Relaxed structures: amorphous Ta56Ni24Al20

A learned potential made each cell by melting and quenching, and DFT then relaxed it at 0 K.

A cell of the glass, with its volume free (20 Al, 24 Ni and 56 Ta atoms), relaxed in r2SCAN:
100
Lattice="11.6512 0 0 0 11.6512 0 0 0 11.6512" pbc="T T T"
Ni 9.804 8.255 0.002
Ta 8.221 10.235 0.037
Ni 5.805 6.35 0.249
Al 2.257 3.034 0.271
Ta 6.566 3.244 0.336
Ta 3.466 7.567 0.394
Ta 1.546 5.751 0.519
Al 5.908 8.883 0.457
Ni 2.366 0.659 0.657
Ta 9.112 1.45 0.662
Ta 11.226 3.783 0.767
Ta 6.235 0.288 1
Al 1.815 9.602 1.126
Ni 8.815 4.025 1.205
Ta 11.176 10.983 1.213
Al 10.095 6.416 1.539
Ni 7.793 7.799 1.451
Ni 0.275 7.904 1.628
Ni 0.439 1.664 1.763
Al 4.226 2.085 1.884
Ta 4.28 4.933 2.055
Al 7.02 5.43 2.11
Ta 4.165 10.072 2.123
Ni 8.769 11.45 2.479
Ta 9.769 9.061 2.62
Ni 0.25 5.211 2.759
Ta 5.332 7.454 2.792
Ta 6.965 2.613 2.92
Ta 2.451 7.075 2.994
Ta 2.175 0.181 3.148
Ta 10.268 2.309 3.241
Ta 2.071 3.709 3.217
Ta 6.758 9.897 3.216
Ta 9.249 4.789 3.515
Ta 0.959 9.384 3.676
Al 5.163 0.487 3.806
Ta 8.166 7.381 4.007
Ni 4.491 3.016 4.137
Ta 11.124 6.886 4.217
Ta 10.865 11.342 4.154
Al 8.158 0.691 4.572
Ta 3.755 9.784 4.68
Ta 6.575 4.918 4.756
Al 0.948 1.733 4.856
Ta 3.978 5.762 4.927
Ni 8.662 10.064 4.864
Ni 1.531 5.697 5.009
Ni 8.533 3.088 5.083
Ta 11.406 4.095 5.319
Ni 6.306 1.907 5.513
Al 5.731 8.047 5.479
Ni 2.544 3.365 5.64
Ta 10.756 8.773 5.878
Al 1.837 7.961 5.989
Ta 6.216 10.813 6.048
Ta 3.578 1.035 6.084
Al 10.213 1.708 6.139
Ta 1.357 10.874 6.099
Ta 9.161 5.756 6.185
Ta 4.951 3.665 6.684
Al 8.137 8.474 6.668
Ni 8.005 0.676 7.023
Ni 3.959 7.215 7.06
Al 2.181 4.978 7.217
Ta 10.061 10.838 7.249
Ta 6.417 6.106 7.331
Ta 3.872 9.7 7.343
Ta 7.768 3.213 7.407
Ta 0.975 2.17 7.546
Ta 11.509 6.423 7.522
Al 10.449 3.814 7.81
Ni 6.125 8.728 7.933
Ta 5.535 1.157 8.087
Ta 0.706 9.187 8.338
Ni 4.235 5.363 8.458
Ni 0.328 0.071 8.571
Ni 9.915 1.513 8.612
Al 7.807 10.355 8.674
Ta 2.858 0.182 8.767
Ta 8.79 5.681 8.778
Ta 3.237 2.925 8.881
Ta 9.713 8.339 9.03
Ta 6.249 3.934 9.446
Ta 2.075 6.701 9.356
Ta 0.837 4.211 9.717
Al 5.038 7.343 9.65
Al 2.995 9.147 9.846
Ta 5.515 10.516 9.908
Ta 7.532 1.107 10.015
Ta 10.259 10.885 10.141
Ni 7.356 8.136 10.208
Ta 9.25 3.404 10.255
Al 10.979 6.331 10.509
Ta 0.152 1.65 10.612
Al 1.266 10.852 10.682
Ta 4.568 1.566 10.787
Ta 4.022 4.898 10.869
Ni 0.656 8.477 10.885
Ta 8.171 5.964 11.294
Ni 3.754 10.629 11.467

A cell of the glass, with its volume free (20 Al, 24 Ni and 56 Ta atoms), relaxed in r2SCAN:
100
Lattice="11.6441 0 0 0 11.6441 0 0 0 11.6441" pbc="T T T"
Ta 8.953 3.602 0.237
Al 1.282 8.822 0.238
Ta 9.087 0.75 0.284
Ni 2.163 1.75 0.484
Ta 11.375 5.346 0.46
Ta 10.312 10.139 0.576
Ni 10.84 7.759 0.811
Al 11.454 2.571 0.939
Ta 2.465 6.381 0.898
Ta 7.123 10.082 1.036
Ta 4.084 3.37 1.081
Ta 4.205 9.233 1.141
Ta 6.674 1.725 1.357
Ni 9.025 6.081 1.409
Ta 4.257 0.457 1.59
Ta 6.44 7.042 1.756
Ta 1.729 10.932 2.115
Ni 4.489 5.529 2.197
Al 8.954 8.373 2.376
Ta 7.13 4.225 2.499
Ta 1.402 4.359 2.49
Al 10.997 0.51 2.573
Ni 2.016 8.47 2.639
Al 9.071 2.261 2.735
Ni 10.3 4.375 2.665
Al 2.155 1.886 2.921
Ta 0.003 6.841 2.945
Ta 8.437 11.206 2.931
Ni 4.29 7.723 3.057
Ni 5.881 11.342 3.169
Ta 11.168 9.645 3.464
Ta 6.511 8.901 3.639
Ta 4.6 3.52 3.756
Al 3.808 9.968 3.789
Ta 8.528 6.1 3.914
Ta 2.756 6.13 4.077
Ni 5.792 6.178 4.231
Ta 6.825 1.811 4.376
Ta 11.438 2.607 4.539
Ta 4.001 0.896 4.644
Ta 1.121 0.003 4.749
Ni 8.984 3.559 4.756
Ni 8.83 9.596 4.874
Ta 1.513 8.659 5.146
Ta 9.396 0.702 5.217
Ta 11.404 5.185 5.235
Ta 2.325 3.566 5.289
Ni 6.685 4.249 5.397
Ta 10.317 7.6 5.434
Ta 4.57 7.977 5.707
Ta 6.063 10.656 5.658
Al 4.491 5.071 6.082
Al 7.533 8.054 6.058
Ni 3.326 10.46 6.096
Al 10.876 10.158 6.21
Ta 8.679 5.402 6.563
Ta 5.036 2.402 6.657
Al 2.019 6.143 6.794
Ni 6.33 6.329 6.823
Al 2.441 1.468 6.888
Al 7.817 2.67 6.898
Ni 10.096 3.195 6.979
Al 11.399 1.172 7.093
Al 8.381 10.38 7.129
Ni 0.368 8.36 7.548
Al 1.348 10.766 7.489
Ni 9.566 8.488 7.699
Al 2.786 8.628 7.692
Ta 0.706 3.7 7.782
Ni 9.091 0.859 7.994
Al 10.902 6.235 8.026
Ta 6.539 0.44 8.082
Ta 5.814 9.213 8.171
Ta 3.29 3.959 8.385
Ta 4.487 6.665 8.419
Ta 3.878 11.306 8.423
Ta 6.106 4.219 8.607
Ta 7.883 7.115 8.793
Al 8.88 4.345 9.061
Ta 10.719 10.955 9.168
Ta 1.513 1.337 9.39
Ni 1.355 9.591 9.544
Ta 1.738 6.448 9.61
Ta 10.529 2.154 9.756
Ni 11.165 4.55 9.829
Ta 10.704 8.3 9.933
Ta 8.178 10.189 9.921
Ta 7.524 2.016 9.988
Ta 4.439 2.04 10.22
Ta 3.588 8.614 10.217
Ni 9.592 6.147 10.561
Ta 5.553 11.043 10.673
Ta 4.459 5.445 10.831
Ta 6.127 8.14 10.755
Ta 1.882 3.907 10.916
Ta 2.714 11.151 11.074
Al 7.333 5.71 11.168
Ni 6.285 3.673 11.405
Ni 0.161 0.378 11.514
Ni 8.517 8.044 11.525

A cell of the glass, with its volume free (20 Al, 24 Ni and 56 Ta atoms), relaxed in r2SCAN:
100
Lattice="11.6556 0 0 0 11.6556 0 0 0 11.6556" pbc="T T T"
Ni 3.834 2.756 0.075
Ta 3.303 5.144 0.239
Ni 8.467 1.489 0.277
Al 5.524 7.121 0.272
Al 11.47 11.41 0.253
Ni 5.86 4.611 0.502
Ni 10.17 7.108 0.56
Ta 8.077 8.752 0.686
Ta 1.721 1.769 0.929
Ta 6.031 2.101 1.028
Ni 0.549 4.051 0.968
Ni 4.79 9.472 1.055
Ta 2.349 10.597 1.069
Ni 0.836 6.562 1.315
Ta 2.949 7.779 1.437
Ni 8.287 3.641 1.468
Ta 6.613 11.12 1.539
Ta 10.303 2.121 1.73
Ta 7.791 6.107 1.705
Ta 11.535 8.961 1.744
Ni 3.963 0.929 2.143
Al 9.584 10.957 2.101
Ni 4.673 6.005 2.335
Al 3.994 3.431 2.359
Ta 10.56 5.185 2.587
Al 6.097 8.342 2.692
Al 7.905 1.52 2.844
Ta 0.662 0.153 2.937
Al 6.548 4.024 2.956
Ta 2.028 5.149 3.099
Al 0.559 2.894 3.222
Ta 9.181 8.178 3.186
Al 1.88 9.373 3.466
Ta 4.566 10.581 3.733
Ni 9.103 3.415 3.982
Ni 6.63 6.235 3.962
Ni 9.942 0.922 4.097
Ta 0.177 7.104 4.13
Ta 7.813 10.597 4.094
Ta 5.49 1.745 4.249
Al 3.484 7.49 4.297
Ta 2.742 2.602 4.599
Ta 4.562 4.979 4.646
Ta 10.928 10.028 4.65
Ta 8.925 6.116 4.794
Ni 2.247 11.107 5.01
Ni 7.772 1.26 5.188
Ta 11.409 4.228 5.354
Ta 6.13 8.202 5.399
Ta 0.377 1.115 5.548
Al 7.051 3.817 5.518
Ta 2.013 5.577 5.963
Ta 1.491 8.693 6.094
Ta 8.759 8.839 6.083
Al 3.97 9.733 6.318
Ta 6.341 10.859 6.309
Ta 4.002 0.91 6.396
Ta 9.454 2.439 6.447
Ni 8.98 4.722 6.631
Ni 6.27 5.843 6.591
Ta 10.85 6.884 6.78
Ta 9.407 11.407 6.845
Ta 4.553 3.83 6.987
Ta 3.911 7.049 7.102
Al 2.052 2.811 7.181
Al 1.757 11.348 7.336
Ta 6.55 1.687 7.434
Al 8.16 6.628 7.813
Ni 7.166 3.965 8.127
Al 0.413 4.529 8.071
Ta 6.009 8.425 8.146
Ta 11.413 9.671 8.08
Ta 11.491 1.628 8.204
Ta 1.277 7.119 8.442
Al 2.661 9.356 8.567
Ni 7.307 11.048 8.631
Ni 2.892 5.019 8.739
Ta 4.667 11.308 8.721
Ta 9.599 4.299 9.013
Ta 8.722 9.129 8.982
Ta 8.751 1.509 9.126
Ta 5.491 5.559 9.229
Ta 4.711 2.557 9.399
Ta 10.363 7.036 9.655
Ni 10.532 11.372 9.676
Ta 1.786 0.158 10.007
Ta 1.906 3.04 9.974
Ta 3.428 7.307 10.134
Ni 6.525 0.864 10.411
Ta 7.774 6.504 10.495
Ta 6.113 9.654 10.556
Ta 7.526 3.541 10.663
Ta 0.774 5.572 10.705
Ni 3.525 9.768 10.724
Ta 11.016 2.348 10.781
Ta 0.968 8.781 10.778
Al 8.491 11.06 10.992
Ni 10.244 9.361 11.07
Al 4.341 0.318 11.407
Al 9.843 4.807 11.633

A cell of the glass, with its volume free (20 Al, 24 Ni and 56 Ta atoms), relaxed in r2SCAN:
100
Lattice="11.6545 0 0 0 11.6545 0 0 0 11.6545" pbc="T T T"
Al 0.69 7.32 0.101
Al 8.976 2.292 0.204
Ni 3.236 7.127 0.478
Ta 4.539 3.916 0.599
Ni 10.041 4.444 0.606
Al 6.45 1.726 0.925
Ni 6.013 5.91 0.977
Ni 10.138 7.839 0.974
Ta 4.36 11.511 1.01
Al 2.436 2.161 1.103
Ta 1.713 4.868 1.119
Ta 2.429 9.362 1.33
Ta 9.722 11.571 1.268
Ni 7.499 3.852 1.437
Ta 8.402 6.214 1.435
Ta 5.323 8.64 1.428
Ta 8.032 9.036 1.688
Ta 1.136 0 1.841
Ni 6.787 11.071 1.934
Ta 11.282 2.554 1.98
Al 3.951 5.971 2.404
Ni 4.388 1.954 2.527
Ta 11.166 6.09 2.492
Ni 1.69 7.334 2.476
Ta 11.187 9.287 2.581
Ta 8.776 1.912 2.948
Ni 3.086 3.836 3.139
Al 5.994 3.873 3.279
Ta 9.075 4.582 3.542
Ta 6.399 6.718 3.464
Ni 8.863 10.505 3.524
Ni 0.629 4.085 3.575
Al 10.981 0.276 3.722
Ta 6.442 1.047 3.686
Ta 3.843 8.281 3.794
Ta 4.025 11.23 3.824
Ta 1.88 1.576 3.946
Ta 9.051 7.631 4.143
Ta 6.369 9.599 4.065
Ni 1.988 5.845 4.356
Ta 1.559 10.192 4.477
Ta 0.357 7.651 4.837
Ta 10.655 2.64 5.064
Ta 4.339 5.31 5.092
Ta 4.503 2.509 5.194
Ta 8.843 0.412 5.442
Al 10.538 9.798 5.406
Ta 10.863 5.316 5.494
Al 1.803 3.719 5.602
Ta 7.507 2.828 5.737
Al 7.992 5.628 5.85
Ta 6.034 7.549 6.007
Ta 5.941 0.075 6.077
Al 2.816 7.401 6.085
Ta 0.222 0.523 6.298
Al 7.971 9.567 6.282
Ta 3.958 9.746 6.299
Ta 3.036 0.698 6.628
Ni 5.928 4.548 6.919
Ta 9.747 7.548 7.149
Ta 0.93 9.172 7.274
Ta 1.125 5.802 7.449
Ni 9.812 10.772 7.515
Ta 9.773 1.94 7.727
Al 5.611 2.185 7.779
Ta 3.315 3.588 7.768
Al 4.313 6.125 7.843
Ta 0.532 3.074 8.093
Al 9.826 4.925 8.134
Ta 7.635 0.448 8.165
Ni 7.714 3.52 8.341
Ni 2.916 8.034 8.438
Al 5.268 8.481 8.362
Ta 7.27 6.363 8.458
Ni 2.816 10.572 8.63
Al 5.195 11.091 8.583
Ta 0.394 11.522 8.931
Ni 2.404 1.401 8.999
Ta 7.78 9.225 9.03
Al 10.543 9.274 9.123
Ni 0.29 7.306 9.236
Ta 5.268 4.222 9.561
Ni 9.781 3.174 9.867
Ta 2.541 6.001 9.991
Ta 9.41 0.117 10.094
Ni 7.107 2.098 10.226
Ta 9.628 6.986 10.209
Ni 1.706 9.026 10.257
Ta 4.568 1.458 10.406
Al 2.422 3.342 10.414
Ta 11.646 4.796 10.409
Ta 5.197 6.826 10.481
Ta 7.797 4.719 10.637
Ta 4.166 9.556 10.605
Ta 0.052 1.631 11.037
Ta 6.802 10.971 11.048
Al 2.27 11.533 10.969
Ni 9.101 9.458 11.144
Ni 7.36 7.715 11.23
Ta 11.565 10.16 11.467

A cell of the glass, with its volume free (20 Al, 24 Ni and 56 Ta atoms), relaxed in r2SCAN:
100
Lattice="11.6545 0 0 0 11.6545 0 0 0 11.6545" pbc="T T T"
Ni 0.939 5.984 0.095
Ni 10.272 10.916 0.148
Ta 5.936 11.622 0.126
Ta 5.941 7.641 0.326
Ta 10.891 8.391 0.31
Ta 7.135 2.661 0.486
Al 2.97 11.057 0.51
Ta 4.241 2.007 0.738
Ta 2.556 4.019 1.068
Al 8.34 0.26 1.238
Al 7.615 5.396 1.303
Al 3.692 6.41 1.278
Ni 8.253 7.87 1.305
Ni 4.244 9.078 1.526
Ni 0.702 10.859 1.478
Ta 11.472 3.862 1.732
Ta 10.796 1.121 1.763
Ta 6.77 9.862 2.179
Ta 5.573 4.124 2.437
Ta 0.904 6.352 2.438
Ta 9.725 9.939 2.512
Al 4.277 11.382 2.539
Ni 0.443 8.845 2.592
Ta 1.772 1.445 2.741
Ta 9.798 6.722 2.682
Ta 6.347 1.252 2.775
Ta 8.746 3.341 2.892
Ta 5.813 6.99 3.216
Ta 2.862 8.013 3.326
Ni 2.277 10.477 3.368
Ni 1.478 4.03 3.558
Ni 3.516 5.448 3.555
Ni 11.167 2.367 4
Ta 3.79 2.805 4.033
Al 0.022 11.166 4.033
Ta 8.965 0.782 4.09
Ta 8.118 8.516 4.19
Ta 4.944 9.369 4.316
Al 7.945 5.608 4.434
Ta 10.785 5.026 4.513
Ta 11.488 8.195 4.866
Al 1.643 6.03 5.025
Ta 4.126 0.301 5.164
Ta 6.494 2.216 5.159
Ta 6.893 10.889 5.295
Ni 1.617 0.746 5.377
Ta 5.526 4.767 5.398
Al 2.54 9.65 5.605
Ta 1.265 3.103 5.787
Ta 9.635 10.246 5.765
Ta 9.015 3.41 5.905
Ta 3.884 7.139 5.982
Ni 3.241 4.541 6.074
Ta 6.431 7.527 6.143
Al 10.815 1.289 6.154
Ta 9.106 7.29 6.479
Al 11.508 6.261 6.871
Al 0.462 10.548 6.874
Ta 8.118 0.862 7.137
Ni 1.556 8.03 7.052
Ta 3.968 2.323 7.172
Ni 5.62 0.567 7.315
Ni 2.803 11.484 7.301
Ni 11.323 3.929 7.383
Al 7.474 5.25 7.356
Ni 6.677 3.055 7.458
Ta 4.833 9.787 7.451
Ni 10.876 8.549 7.625
Al 2.186 5.83 7.777
Ni 10.292 0.076 8.083
Ni 2.014 3.625 8.132
Ta 8.074 9.741 8.104
Ta 4.869 4.886 8.307
Ta 1.024 1.313 8.402
Ta 9.74 2.587 8.668
Al 9.892 5.364 8.701
Ta 3.84 7.548 8.931
Al 2.123 9.663 8.891
Ta 6.596 7.358 8.982
Ni 6.373 11.135 9.252
Al 9.384 7.757 9.541
Ta 0.489 7.243 9.569
Ta 10.772 10.039 9.596
Ta 3.627 0.307 9.664
Ta 5.787 2.107 9.661
Ta 7.61 4.198 9.879
Al 3.237 3.013 10.03
Ta 0.387 3.953 10.078
Ta 8.48 0.628 10.185
Ni 11.015 1.059 10.296
Al 2.745 5.582 10.354
Ta 4.789 9.522 10.39
Ni 1.088 10.849 10.739
Ni 7.834 6.522 10.885
Ta 8.039 9.618 11.09
Ta 5.278 4.784 11.186
Al 9.812 2.89 11.487
Ta 10.092 5.68 11.525
Ta 1.377 1.631 11.582
Ta 2.149 8.417 11.561

A cell of the glass, with its volume free (20 Al, 24 Ni and 56 Ta atoms), relaxed in r2SCAN:
100
Lattice="11.6616 0 0 0 11.6616 0 0 0 11.6616" pbc="T T T"
Ni 4.808 1.642 0.043
Ta 9.328 3.382 0.025
Ta 10.755 6.151 0.104
Ta 2.713 8.014 0.066
Ta 6.207 4.263 0.173
Ni 7.17 8.796 0.182
Ta 6.54 11.24 0.302
Ni 8.711 0.849 0.543
Al 11.225 1.154 0.563
Ni 2.144 0.883 1.387
Ta 1.621 5.546 1.39
Al 9.037 10.266 1.351
Ta 4.837 8.863 1.553
Ta 11.624 8.986 1.578
Al 4.302 5.854 1.687
Al 6.697 2.1 1.752
Ta 3.891 3.07 1.784
Ni 6.731 6.734 1.768
Ni 9.021 7.804 1.846
Ni 10.951 4.513 1.994
Al 8.682 5.268 1.951
Al 2.446 10.148 2.053
Ta 9.695 2.173 2.519
Al 1.028 2.949 2.486
Ta 4.763 11.643 2.452
Ta 2.438 7.471 3.013
Al 0.368 0.215 3.101
Ta 6.969 9.3 3.132
Ta 6.164 4.478 3.235
Ta 7.75 0.196 3.375
Ta 11.065 7.065 3.386
Ni 2.722 1.725 3.606
Ni 0.871 5.105 3.785
Ta 9.911 9.808 3.856
Ta 5.347 6.933 3.991
Al 8.327 7.098 4.095
Ta 3.413 4.685 4.159
Al 0.994 9.466 4.218
Ta 5.22 1.935 4.277
Ta 4.112 9.293 4.273
Ta 10.28 4.017 4.395
Al 7.825 2.812 4.468
Ni 0.615 2.123 4.702
Ta 9.866 1.065 5.023
Ni 5.775 11.005 5.023
Ta 3.193 11.567 5.207
Ni 7.722 5.219 5.461
Al 1.37 6.782 5.558
Ni 6.215 8.525 5.796
Ni 1.245 4.273 5.859
Ni 3.712 7.295 6.02
Ta 8.1 10.066 5.992
Ta 10.281 5.801 6.172
Ta 10.9 8.677 6.197
Ta 0.596 11.611 6.236
Ta 7.41 0.948 6.28
Ta 2.875 2.467 6.296
Ta 5.747 3.629 6.338
Ta 2.319 9.352 6.643
Al 8.354 7.527 6.698
Al 5.877 6.418 6.757
Al 4.928 0.931 7.043
Ta 11.293 2.692 6.999
Ta 8.632 3.347 7.063
Ta 3.425 5.047 7.405
Ta 5.019 9.901 7.522
Ta 9.827 11.66 7.575
Al 0.629 5.386 7.714
Ni 1.286 7.599 7.992
Ni 8.216 5.631 8.07
Ta 2.647 0.228 8.391
Ni 6.786 1.923 8.434
Ni 9.335 9.321 8.446
Ta 0.318 10.075 8.513
Ta 1.747 3.289 8.827
Ta 10.29 7.076 8.78
Ta 4.007 7.408 8.827
Ta 6.995 8.056 8.937
Ta 4.545 2.715 9.032
Ta 7.306 10.963 9.027
Ta 5.898 5.2 9.096
Ta 10.422 4.315 9.291
Ta 0.068 1.253 9.433
Ni 2.656 9.432 9.369
Al 8.984 1.671 9.523
Ni 5.127 0.288 9.552
Ni 7.849 3.761 9.584
Ta 1.385 6.045 10.062
Ni 5.246 9.374 10.256
Ta 10.018 10.932 10.476
Al 0.232 8.434 10.576
Al 2.593 1.704 10.833
Ta 3.624 4.768 10.797
Ta 8.198 6 10.785
Ni 6.982 1.887 10.866
Al 9.309 8.422 11.029
Ta 5.52 7.023 11.203
Ta 1.14 10.883 11.178
Ta 0.682 3.62 11.44
Ta 3.785 10.929 11.394
